Relaxed structures from a DFT study of interstitial H near the interface of Al2O3 on 4H-SiC(0001)

They can include metastable forms and reference structures, such as a clean host or a free molecule. Learned potentials proposed many of the starting structures, and made any amorphous part.

A periodic cell (Al50C75H5O81Si75, net moment 1 μB), relaxed in r2SCAN:
286
Lattice="11.0974 0 0 -0.4268 11.0892 0 0.2194 0.2714 24.2736" pbc="T T T"
C 8.162 0.778 0.125
C 10.312 3.058 0.198
C 7.302 3.734 0.197
C 4.267 4.423 0.165
C 6.466 6.639 0.212
C 0.415 8.186 0.2
C 5.566 9.611 0.178
C 0.04 0.073 0.278
C 5.163 1.5 0.307
C 3.409 7.506 0.266
C 8.657 8.892 0.27
C 2.565 10.466 0.264
C 2.201 2.32 0.361
C 1.273 5.212 0.353
C 9.443 5.958 0.415
Si 6.473 0.244 0.801
Si 8.594 2.502 0.778
Si 5.601 3.253 0.829
Si 4.728 6.17 0.758
Si 6.871 8.378 0.789
Si 0.448 1.824 0.875
Si 7.715 5.43 0.891
Si 1.687 6.994 0.856
Si 3.91 9.191 0.9
Si 0.861 9.866 0.878
Si 8.98 10.659 0.858
Si 3.482 1.054 0.975
Si 2.632 4.035 0.993
Si 10.688 4.712 1.033
Si 9.898 7.672 0.985
C 6.457 0.277 2.721
C 8.589 2.504 2.715
C 5.592 3.251 2.739
C 4.722 6.208 2.698
C 6.892 8.419 2.71
C 3.462 1.038 2.818
C 0.48 1.784 2.769
C 2.607 4.005 2.837
C 7.72 5.453 2.779
C 1.739 6.945 2.765
C 9.87 7.684 2.837
C 3.876 9.186 2.772
C 0.902 9.905 2.767
C 9.012 10.649 2.754
C 10.706 4.719 2.868
Si 1.746 0.538 3.412
Si 9.859 1.284 3.388
Si 6.884 2.008 3.36
Si 3.905 2.769 3.429
Si 8.986 4.214 3.424
Si 6.009 4.975 3.382
Si 3.038 5.738 3.411
Si 8.148 7.182 3.403
Si 5.175 7.927 3.358
Si 2.177 8.669 3.407
Si 10.288 9.418 3.415
Si 7.305 10.141 3.376
Si 4.335 10.891 3.412
Si 0.9 3.491 3.453
Si 0.049 6.453 3.453
C 1.753 0.535 5.3
C 9.864 1.282 5.287
C 6.876 2.009 5.269
C 3.896 2.756 5.309
C 0.906 3.488 5.326
C 9 4.224 5.309
C 6.013 4.976 5.279
C 3.039 5.721 5.302
C 0.052 6.448 5.327
C 8.15 7.19 5.292
C 5.169 7.928 5.266
C 2.182 8.666 5.298
C 10.293 9.418 5.3
C 7.303 10.141 5.274
C 4.319 10.886 5.297
Si 6.453 0.284 5.916
Si 3.463 1.028 5.927
Si 0.474 1.764 5.936
Si 8.574 2.501 5.925
Si 5.607 3.249 5.918
Si 2.614 3.991 5.936
Si 10.713 4.719 5.942
Si 7.722 5.466 5.92
Si 4.745 6.21 5.924
Si 1.759 6.943 5.942
Si 9.86 7.689 5.924
Si 6.871 8.421 5.918
Si 3.892 9.159 5.924
Si 0.904 9.899 5.931
Si 9.006 10.646 5.918
C 6.445 0.275 7.799
C 3.465 1.027 7.807
C 0.482 1.758 7.816
C 8.573 2.497 7.809
C 5.612 3.25 7.802
C 2.618 3.984 7.817
C 10.72 4.713 7.819
C 7.736 5.467 7.796
C 4.75 6.207 7.81
C 1.763 6.93 7.82
C 9.867 7.687 7.795
C 6.872 8.416 7.802
C 3.889 9.157 7.817
C 0.912 9.888 7.81
C 9.007 10.643 7.798
Si 8.137 0.771 8.448
Si 5.176 1.522 8.433
Si 10.282 2.981 8.443
Si 4.328 4.479 8.442
Si 9.441 5.966 8.439
Si 0.478 8.159 8.444
Si 8.578 8.915 8.436
Si 10.723 11.116 8.438
Si 2.193 2.26 8.453
Si 7.315 3.758 8.453
Si 1.331 5.206 8.46
Si 6.462 6.69 8.459
Si 3.466 7.433 8.461
Si 5.596 9.641 8.468
Si 2.611 10.398 8.461
C 8.112 0.758 10.34
C 5.178 1.532 10.302
C 10.27 2.961 10.32
C 4.332 4.471 10.329
C 9.463 5.976 10.3
C 6.475 6.678 10.341
C 0.492 8.142 10.325
C 8.581 8.917 10.303
C 10.729 11.099 10.316
C 2.2 2.266 10.359
C 7.33 3.776 10.355
C 1.333 5.187 10.358
C 3.459 7.423 10.356
C 5.588 9.623 10.37
C 2.613 10.409 10.366
Si 0.478 1.742 10.916
Si 8.55 2.478 10.918
Si 5.634 3.252 10.919
Si 10.697 4.702 10.944
Si 9.87 7.695 10.943
Si 0.906 9.857 10.949
Si 8.998 10.633 10.916
Si 6.397 0.262 11.001
Si 3.491 1.058 10.979
Si 2.631 3.99 10.956
Si 7.8 5.51 11.037
Si 4.773 6.198 10.954
Si 1.754 6.899 10.974
Si 6.895 8.393 11.009
Si 3.878 9.142 10.977
H 0.516 1.696 12.387
H 4.747 6.176 12.442
O 10.601 4.639 12.523
O 9.065 10.712 12.54
O 6.129 0.276 12.617
O 8.412 2.428 12.569
O 5.635 3.215 12.576
O 2.786 4.026 12.63
O 1.832 6.856 12.633
O 9.791 7.851 12.578
O 6.97 8.245 12.597
O 3.731 9.238 12.629
O 0.871 9.642 12.585
O 3.627 1.165 12.655
O 8.039 5.646 12.66
Al 4.176 10.832 13.481
Al 4.076 2.996 13.57
Al 8.174 7.396 13.586
Al 9.355 4.107 13.662
Al 2 8.48 13.703
Al 10.233 9.4 13.669
Al 9.544 1.013 13.778
Al 6.915 2.367 13.836
Al 2.533 5.445 13.948
O 10.315 2.6 14.125
O 10.49 11.102 14.385
O 7.932 0.966 14.607
O 7.767 3.762 14.621
O 8.871 8.797 14.613
O 2.655 10.144 14.605
O 5.201 2.112 14.658
O 3.944 4.471 14.716
O 2.853 7.108 14.739
O 0.488 8.743 14.79
O 2 1.693 14.925
Al 1.066 11.084 14.928
O 1.258 4.562 14.967
O 9.776 5.234 15.026
Al 0.677 2.817 15.072
O 7.599 6.79 15.211
O 4.941 10.735 15.22
H 6.67 9.246 15.303
Al 7.95 5.15 15.744
Al 6.731 10.946 15.747
Al 0.119 5.497 15.994
Al 7.998 8.491 16.145
Al 3.722 9.686 16.122
Al 4.817 1.311 16.195
Al 4.474 4.398 16.401
Al 2.82 7.192 16.498
O 10.902 2.416 16.644
O 0.959 6.893 16.648
Al 0.305 8.598 16.608
O 0.514 10.703 16.651
O 6.264 4.399 16.766
O 4.471 8.085 16.839
O 6.421 1.353 16.925
O 2.244 8.912 16.883
O 4.086 2.767 17.075
O 7.611 10.25 17.105
O 3.376 11.185 17.107
O 9.63 8.378 17.185
O 8.95 5.15 17.31
O 3.275 5.557 17.252
Al 0.19 0.987 17.591
O 0.378 4.696 17.642
Al 6.839 2.919 17.673
O 7.247 7.523 17.681
Al 10.022 3.625 17.778
Al 1.832 10.459 17.913
O 8.523 2.676 18.131
Al 5.607 7.837 18.184
Al 8.71 6.654 18.27
O 1.788 1.154 18.419
Al 1.914 5.162 18.395
Al 3.302 2.089 18.488
O 0.545 9.103 18.639
O 9.719 11.25 18.683
Al 7.111 10.391 18.765
O 5.527 9.54 18.884
Al 9.861 9.153 18.994
O 2.434 3.557 19.173
O 10.628 2.66 19.255
Al 9.153 1.521 19.44
O 6.171 3.482 19.354
O 2.644 10.031 19.403
O 4.591 1.212 19.488
O 5.358 6.482 19.479
O 9.838 7.329 19.464
O 7.362 0.878 19.652
O 8.15 5.614 19.695
O 1.695 6.436 19.667
O 8.161 9.34 19.68
Al 4.271 10.504 19.657
Al 1.758 8.409 19.824
Al 6.511 5.152 19.87
Al 1.064 2.812 20.054
Al 5.937 2.066 20.438
O 3.381 8.129 20.58
Al 9.417 6.309 20.886
Al 4.434 6.885 21.005
O 10.207 9.709 21.013
O 1.52 1.362 21.053
O 9.617 1.204 21.248
O 0.727 4.151 21.17
Al 1.507 5.803 21.4
Al 8.508 9.191 21.44
O 4.498 10.335 21.432
Al 11.147 0.287 21.482
O 1.365 9.042 21.526
O 4.433 2.562 21.617
O 3.426 5.481 21.595
O 6.463 5.163 21.741
O 11.018 6.815 21.743
O 8.29 7.4 21.746
O 7.188 2.357 21.825
O 5.714 7.88 21.844
O 9.252 4.679 21.98
Al 3.023 9.322 22.005
O 7.259 10.366 22.005
Al 3.002 1.442 22.1
Al 8.237 0.957 22.378
Al 7.656 3.973 22.492
Al 6.872 6.784 22.548
Al -0.027 8.515 22.502
Al 5.736 9.598 22.474
Al 3.938 4.067 22.592
Al 10.847 4.178 22.684
O 2.742 10.955 23.033
O 0.389 0.347 23.148
O 3.518 8.063 23.128
O 9.353 9.147 23.146
O 2.604 2.808 23.174
O 1.234 5.234 23.212
H 5.358 1.764 23.487
H 9.715 6.276 23.601

A periodic cell (Al50C75H5O81Si75, net moment 1 μB), relaxed in r2SCAN:
286
Lattice="11.0974 0 0 -0.4268 11.0892 0 0.2194 0.2714 24.2736" pbc="T T T"
C 8.17 0.77 0.123
C 10.316 3.054 0.2
C 7.306 3.722 0.215
C 4.277 4.421 0.168
C 6.483 6.632 0.231
C 0.429 8.186 0.217
C 5.581 9.599 0.201
C 0.05 0.033 0.281
C 5.168 1.488 0.308
C 2.226 2.301 0.32
C 3.42 7.488 0.27
C 8.662 8.881 0.267
C 2.581 10.432 0.331
C 1.285 5.207 0.372
C 9.454 5.952 0.429
Si 6.476 0.239 0.8
Si 0.464 1.803 0.817
Si 8.598 2.494 0.779
Si 5.596 3.244 0.827
Si 4.732 6.163 0.754
Si 6.883 8.372 0.803
Si 7.724 5.422 0.9
Si 1.695 6.99 0.857
Si 3.912 9.177 0.91
Si 0.874 9.863 0.908
Si 8.99 10.651 0.854
Si 3.483 1.037 0.969
Si 2.635 4.018 0.972
Si 10.7 4.709 1.043
Si 9.909 7.672 0.985
C 6.461 0.269 2.727
C 0.488 1.764 2.742
C 8.595 2.492 2.721
C 5.595 3.239 2.745
C 4.729 6.195 2.705
C 6.897 8.406 2.726
C 3.467 1.031 2.824
C 2.611 3.988 2.83
C 7.726 5.44 2.79
C 1.744 6.934 2.773
C 9.875 7.674 2.845
C 3.885 9.167 2.789
C 0.903 9.89 2.797
C 9.011 10.633 2.758
C 10.711 4.707 2.878
Si 1.751 0.528 3.407
Si 9.867 1.272 3.375
Si 6.885 2 3.355
Si 3.907 2.757 3.424
Si 0.906 3.472 3.438
Si 8.99 4.203 3.424
Si 6.01 4.965 3.379
Si 3.039 5.724 3.402
Si 8.155 7.172 3.403
Si 5.177 7.913 3.359
Si 2.179 8.657 3.41
Si 10.29 9.408 3.418
Si 7.306 10.132 3.373
Si 4.334 10.88 3.405
Si 0.055 6.445 3.453
C 1.754 0.527 5.306
C 9.868 1.273 5.288
C 6.878 2.002 5.274
C 3.898 2.748 5.316
C 0.908 3.476 5.326
C 9.003 4.216 5.317
C 6.016 4.965 5.288
C 3.039 5.708 5.306
C 0.053 6.439 5.335
C 8.155 7.177 5.3
C 5.172 7.914 5.274
C 2.18 8.653 5.307
C 10.291 9.406 5.308
C 7.304 10.132 5.28
C 4.32 10.876 5.3
Si 6.454 0.276 5.901
Si 3.465 1.019 5.919
Si 0.477 1.754 5.932
Si 8.578 2.494 5.917
Si 5.609 3.24 5.915
Si 2.616 3.979 5.932
Si 10.717 4.709 5.938
Si 7.724 5.455 5.92
Si 4.746 6.196 5.92
Si 1.759 6.931 5.939
Si 9.862 7.678 5.922
Si 6.875 8.408 5.906
Si 3.89 9.145 5.91
Si 0.903 9.887 5.925
Si 9.009 10.635 5.907
C 6.446 0.27 7.796
C 3.466 1.018 7.815
C 0.48 1.752 7.826
C 8.573 2.498 7.815
C 5.612 3.242 7.815
C 2.616 3.974 7.828
C 10.717 4.71 7.829
C 7.733 5.461 7.81
C 4.747 6.194 7.818
C 1.757 6.921 7.829
C 9.864 7.681 7.804
C 6.874 8.406 7.798
C 3.882 9.144 7.808
C 0.906 9.879 7.816
C 9.009 10.636 7.798
Si 8.148 0.768 8.415
Si 5.177 1.515 8.418
Si 10.283 2.979 8.441
Si 4.327 4.468 8.446
Si 9.438 5.964 8.443
Si 3.461 7.418 8.45
Si 0.472 8.15 8.449
Si 8.579 8.909 8.427
Si 5.59 9.623 8.419
Si 2.608 10.384 8.444
Si 10.723 11.108 8.434
Si 2.192 2.25 8.451
Si 7.312 3.754 8.459
Si 1.33 5.197 8.46
Si 6.457 6.684 8.451
C 8.123 0.765 10.316
C 5.183 1.52 10.319
C 10.267 2.966 10.333
C 9.453 5.986 10.319
C 6.461 6.687 10.348
C 0.478 8.137 10.348
C 8.571 8.922 10.309
C 5.573 9.612 10.318
C 10.725 11.096 10.326
C 2.204 2.25 10.376
C 7.319 3.782 10.387
C 4.329 4.458 10.351
C 1.329 5.178 10.369
C 3.449 7.41 10.353
C 2.605 10.392 10.354
Si 6.416 0.242 10.836
Si 0.472 1.74 10.914
Si 8.547 2.49 10.913
Si 5.626 3.248 10.948
Si 10.688 4.714 10.943
Si 3.864 9.128 10.946
Si 8.998 10.639 10.905
Si 3.488 1.024 10.959
Si 2.624 3.978 10.965
Si 7.785 5.536 11.04
Si 4.759 6.195 10.954
Si 1.744 6.893 10.974
Si 9.852 7.708 10.968
Si 6.874 8.406 10.967
Si 0.9 9.853 10.953
H 0.491 1.697 12.39
H 4.73 6.177 12.447
O 10.586 4.697 12.528
O 9.015 10.755 12.544
O 3.697 1.086 12.637
O 8.403 2.411 12.572
O 5.606 3.151 12.623
O 2.769 3.997 12.648
O 1.816 6.851 12.642
O 9.724 7.921 12.621
O 6.899 8.394 12.586
O 3.748 9.213 12.599
O 0.871 9.66 12.597
O 5.809 11.182 12.577
O 7.983 5.755 12.669
H 6.448 10.5 12.889
Al 4.116 10.744 13.515
Al 3.961 2.887 13.625
Al 8.092 7.486 13.563
Al 9.545 1.106 13.735
Al 9.392 4.211 13.705
Al 1.938 8.464 13.706
Al 10.158 9.465 13.708
Al 6.918 2.494 13.835
Al 2.547 5.446 13.944
O 10.307 2.682 14.148
O 10.497 11.18 14.359
O 7.908 1.053 14.58
O 7.771 3.859 14.602
O 8.664 8.975 14.614
O 2.675 10.161 14.579
O 5.142 1.974 14.67
O 2.856 7.113 14.739
O 2.075 1.779 14.783
O 3.922 4.415 14.751
O 0.424 8.762 14.792
Al 1.099 11.149 14.877
Al 0.71 2.866 15.049
O 1.249 4.609 14.96
O 9.768 5.343 15.056
O 5.164 10.411 15.065
O 7.587 6.885 15.228
Al 7.913 5.219 15.764
Al 6.643 11.219 15.792
Al 0.138 5.561 16.001
Al 3.841 9.634 16.079
Al 8.13 8.441 16.236
Al 4.718 1.484 16.309
Al 4.43 4.456 16.449
Al 2.834 7.211 16.508
O 11.005 2.438 16.622
Al 0.366 8.665 16.635
O 0.604 10.779 16.6
O 6.236 4.424 16.726
O 0.98 6.943 16.659
O 4.528 8.037 16.841
O 2.307 8.939 16.813
O 6.393 1.433 16.881
O 7.345 10.059 16.897
O 3.475 11.168 16.95
O 9.692 8.509 17.149
O 4.03 2.855 17.196
O 8.882 5.122 17.314
O 3.243 5.587 17.28
Al 0.267 1.027 17.62
O 0.336 4.758 17.638
Al 6.867 2.994 17.695
Al 10.038 3.616 17.734
O 7.281 7.481 17.714
Al 1.944 10.511 17.835
O 8.55 2.645 18.018
Al 5.62 7.827 18.244
O 1.893 1.147 18.398
Al 1.863 5.229 18.439
Al 8.652 6.537 18.373
O 0.587 9.128 18.592
O 9.694 11.249 18.555
Al 3.297 2.19 18.696
Al 7.111 10.347 18.695
O 5.535 9.532 18.899
Al 9.908 9.141 19.001
O 10.628 2.643 19.189
O 2.34 3.626 19.236
O 6.219 3.526 19.328
O 2.742 10.013 19.286
O 4.71 1.24 19.407
Al 9.147 1.486 19.384
O 9.843 7.288 19.421
O 7.413 0.849 19.518
O 5.364 6.501 19.537
O 8.179 9.322 19.601
O 1.686 6.51 19.679
Al 4.312 10.534 19.731
O 8.159 5.541 19.758
Al 1.805 8.474 19.82
Al 6.494 5.169 19.96
Al 0.953 2.923 20.144
Al 5.917 2.153 20.466
O 3.399 8.184 20.6
Al 9.453 6.319 20.926
O 10.183 9.722 20.948
O 1.298 1.487 21.115
O 0.604 4.302 21.147
Al 4.411 6.937 21.095
O 9.576 1.198 21.198
Al 1.49 5.89 21.442
Al 8.501 9.187 21.405
Al 11.093 0.304 21.49
O 4.547 2.772 21.522
O 1.367 9.106 21.495
O 4.553 10.324 21.471
O 3.391 5.533 21.62
O 8.261 7.403 21.673
O 7.226 2.363 21.788
O 6.465 5.174 21.788
O 11.013 6.897 21.764
O 5.732 7.886 21.889
Al 2.982 1.365 21.986
O 9.231 4.724 22.029
O 7.272 10.367 21.976
Al 3.017 9.385 22.055
Al 8.238 0.955 22.377
Al 7.652 3.971 22.522
Al -0.011 8.608 22.535
Al 5.766 9.597 22.513
Al 3.954 4.092 22.582
Al 6.897 6.792 22.575
Al 10.824 4.234 22.724
O 2.691 2.761 23.125
O 3.502 8.046 23.117
O 9.321 9.073 23.126
O 2.728 10.931 23.088
O -0.115 11.168 23.14
O 1.224 5.243 23.218
H 5.341 1.753 23.487
H 9.726 6.289 23.616

A periodic cell (Al50C75H5O81Si75, charge -1), relaxed in r2SCAN:
286
Lattice="11.0974 0 0 -0.4268 11.0892 0 0.2194 0.2714 24.2736" pbc="T T T"
C 8.164 0.776 0.114
C 10.316 3.057 0.205
C 7.303 3.728 0.199
C 4.268 4.42 0.165
C 6.47 6.638 0.215
C 0.422 8.189 0.197
C 5.57 9.609 0.174
C 0.042 0.071 0.287
C 5.16 1.497 0.306
C 3.415 7.495 0.275
C 8.661 8.894 0.255
C 2.573 10.457 0.278
C 2.202 2.315 0.366
C 1.279 5.214 0.36
C 9.445 5.962 0.415
Si 6.47 0.246 0.795
Si 8.594 2.501 0.779
Si 5.595 3.252 0.83
Si 4.725 6.171 0.756
Si 6.875 8.382 0.784
Si 0.445 1.82 0.875
Si 7.716 5.431 0.891
Si 1.687 6.997 0.855
Si 3.907 9.19 0.896
Si 0.857 9.878 0.876
Si 8.984 10.664 0.85
Si 3.476 1.052 0.975
Si 2.623 4.036 0.989
Si 10.689 4.72 1.033
Si 9.899 7.681 0.978
C 6.452 0.282 2.717
C 8.584 2.507 2.715
C 5.586 3.255 2.738
C 4.718 6.211 2.696
C 6.888 8.425 2.706
C 9.005 10.653 2.749
C 3.455 1.043 2.818
C 0.474 1.789 2.77
C 2.6 4.01 2.835
C 7.715 5.457 2.777
C 1.731 6.952 2.764
C 9.864 7.693 2.833
C 3.872 9.191 2.771
C 0.895 9.91 2.769
C 10.7 4.726 2.867
Si 1.737 0.544 3.413
Si 9.851 1.289 3.389
Si 6.875 2.014 3.357
Si 3.894 2.776 3.424
Si 8.979 4.221 3.422
Si 6 4.983 3.377
Si 3.028 5.746 3.405
Si 8.143 7.191 3.398
Si 5.168 7.934 3.352
Si 2.167 8.678 3.405
Si 10.28 9.428 3.415
Si 7.299 10.15 3.373
Si 4.327 10.897 3.408
Si 0.891 3.497 3.452
Si 0.041 6.464 3.452
C 1.738 0.546 5.3
C 9.85 1.292 5.29
C 6.863 2.022 5.265
C 3.879 2.768 5.304
C 0.89 3.499 5.326
C 8.986 4.236 5.308
C 6 4.989 5.274
C 3.024 5.733 5.297
C 0.036 6.463 5.328
C 8.139 7.203 5.287
C 5.159 7.941 5.261
C 2.166 8.679 5.298
C 10.277 9.431 5.304
C 7.292 10.155 5.274
C 4.309 10.899 5.295
Si 6.444 0.299 5.916
Si 3.449 1.039 5.922
Si 0.459 1.773 5.939
Si 8.559 2.513 5.926
Si 5.59 3.262 5.908
Si 2.599 4.003 5.931
Si 10.698 4.733 5.941
Si 7.709 5.481 5.914
Si 4.732 6.223 5.916
Si 1.744 6.955 5.939
Si 9.844 7.703 5.928
Si 6.862 8.434 5.913
Si 3.878 9.171 5.916
Si 0.888 9.911 5.935
Si 8.992 10.659 5.927
C 6.432 0.298 7.802
C 3.444 1.042 7.8
C 0.46 1.773 7.821
C 8.55 2.521 7.812
C 5.584 3.27 7.785
C 2.593 4 7.812
C 10.696 4.735 7.818
C 7.715 5.494 7.789
C 4.729 6.226 7.801
C 1.74 6.947 7.819
C 9.842 7.708 7.804
C 6.858 8.439 7.797
C 3.869 9.173 7.805
C 0.888 9.905 7.819
C 8.987 10.666 7.814
Si 5.154 1.543 8.419
Si 2.172 2.274 8.449
Si 10.262 3.003 8.441
Si 7.281 3.788 8.436
Si 4.303 4.498 8.43
Si 9.418 5.985 8.444
Si 6.44 6.715 8.449
Si 3.445 7.45 8.45
Si 0.454 8.173 8.448
Si 5.576 9.657 8.45
Si 8.124 0.798 8.468
Si 1.307 5.221 8.457
Si 8.559 8.942 8.454
Si 2.594 10.411 8.454
Si 10.702 11.133 8.46
C 5.147 1.558 10.284
C 10.247 2.994 10.314
C 7.272 3.826 10.319
C 4.295 4.498 10.317
C 9.433 6.001 10.315
C 6.44 6.721 10.331
C 3.432 7.443 10.344
C 0.463 8.154 10.333
C 8.556 8.958 10.334
C 5.561 9.645 10.338
C 8.098 0.808 10.381
C 2.178 2.28 10.352
C 1.303 5.202 10.358
C 2.595 10.421 10.358
C 10.709 11.119 10.351
Si 0.453 1.774 10.927
Si 8.513 2.567 10.906
Si 5.586 3.278 10.904
Si 2.6 4.002 10.947
Si 4.741 6.222 10.937
Si 6.366 0.284 10.959
Si 3.468 1.065 10.968
Si 10.666 4.725 10.956
Si 7.751 5.556 11.029
Si 1.733 6.91 10.963
Si 9.836 7.723 10.956
Si 6.853 8.436 11
Si 3.859 9.16 10.965
Si 0.895 9.868 10.952
Si 8.976 10.68 10.991
H 0.508 1.767 12.395
H 4.713 6.191 12.427
O 6.075 0.237 12.546
O 8.337 2.771 12.52
O 10.57 4.643 12.541
O 3.593 1.143 12.646
O 5.536 3.223 12.567
O 2.739 4.015 12.624
O 7.95 5.758 12.65
O 1.836 6.84 12.625
O 9.748 7.886 12.609
O 6.894 8.321 12.601
O 3.721 9.218 12.625
O 0.908 9.601 12.582
O 9.073 10.738 12.621
Al 8.113 7.46 13.546
Al 4.245 10.806 13.494
Al 3.93 2.881 13.598
Al 9.318 4.03 13.639
Al 6.845 2.518 13.731
Al 2.023 8.454 13.67
Al 10.26 9.392 13.685
Al 2.551 5.434 13.918
Al 9.557 0.869 14.1
O 10.27 2.534 14.165
O 7.758 1.093 14.314
O 10.686 11.074 14.318
O 5.146 2.045 14.632
O 7.711 3.825 14.643
O 8.741 8.944 14.617
O 2.744 10.169 14.62
O 3.917 4.42 14.72
O 2.9 7.09 14.718
O 2.094 1.805 14.83
O 0.49 8.627 14.766
O 1.252 4.579 14.938
Al 1.223 11.17 14.883
Al 0.685 2.843 15.019
O 9.776 5.201 15.038
O 7.651 6.859 15.235
O 5.15 10.627 15.211
Al 7.988 5.183 15.732
Al 7.461 0.207 15.792
H 9.216 0.425 15.886
Al 0.14 5.509 15.977
Al 3.88 9.646 16.104
Al 4.925 1.266 16.188
Al 8.158 8.404 16.218
Al 4.478 4.363 16.392
Al 2.88 7.165 16.476
O 11.014 2.417 16.629
Al 0.404 8.604 16.583
O 0.64 10.704 16.587
O 1.017 6.879 16.663
O 6.256 4.439 16.79
O 4.568 8.013 16.808
O 6.558 1.418 16.877
O 2.348 8.891 16.854
O 7.261 9.916 16.922
O 4.17 2.72 17.092
O 9.724 8.473 17.144
O 3.508 11.14 17.086
O 8.935 5.086 17.318
O 3.296 5.528 17.251
Al 0.231 0.941 17.535
O 0.371 4.71 17.64
Al 6.887 2.991 17.682
O 7.315 7.414 17.725
Al 10.076 3.575 17.756
Al 1.933 10.446 17.864
O 8.561 2.665 18.13
Al 5.657 7.77 18.19
O 1.849 1.109 18.376
Al 1.917 5.168 18.384
Al 8.674 6.482 18.364
Al 3.333 2.079 18.493
O 0.595 9.076 18.605
O 9.698 11.199 18.565
Al 7.096 10.287 18.683
O 5.533 9.446 18.934
Al 9.907 9.103 18.957
O 10.674 2.587 19.219
O 2.437 3.541 19.152
Al 9.169 1.451 19.392
O 6.186 3.457 19.36
O 9.84 7.256 19.427
O 2.686 10.006 19.377
O 4.624 1.176 19.481
O 5.373 6.452 19.509
O 7.385 0.795 19.551
O 8.191 9.299 19.609
O 1.711 6.426 19.67
Al 4.305 10.463 19.677
O 8.159 5.505 19.766
Al 1.784 8.411 19.823
Al 6.495 5.114 19.927
Al 1.077 2.803 20.057
Al 5.943 2.037 20.435
O 3.383 8.12 20.603
Al 9.448 6.283 20.917
O 1.539 1.345 21.036
Al 4.436 6.881 21.037
O 10.212 9.693 20.957
O 9.626 1.157 21.198
O 0.722 4.143 21.16
Al 1.52 5.792 21.405
Al 8.52 9.177 21.397
O 4.511 10.323 21.445
Al 11.167 0.26 21.477
O 1.368 9.072 21.515
O 4.441 2.548 21.605
O 3.436 5.461 21.592
O 11.036 6.827 21.729
O 8.29 7.385 21.712
O 7.217 2.329 21.787
O 6.464 5.139 21.773
O 5.73 7.87 21.85
O 9.273 4.669 22.004
Al 3.025 9.322 22.031
O 7.271 10.348 21.967
Al 3.006 1.43 22.109
Al 8.267 0.931 22.371
Al 7.673 3.947 22.504
Al -0.009 8.515 22.514
Al 5.753 9.588 22.482
Al 3.944 4.052 22.604
Al 6.887 6.775 22.56
Al 10.87 4.16 22.702
O 2.747 10.95 23.03
O 0.373 0.348 23.137
O 3.517 8.038 23.123
O 9.361 9.138 23.116
O 2.608 2.802 23.166
O 1.237 5.231 23.203
H 5.354 1.761 23.486
H 9.719 6.276 23.601
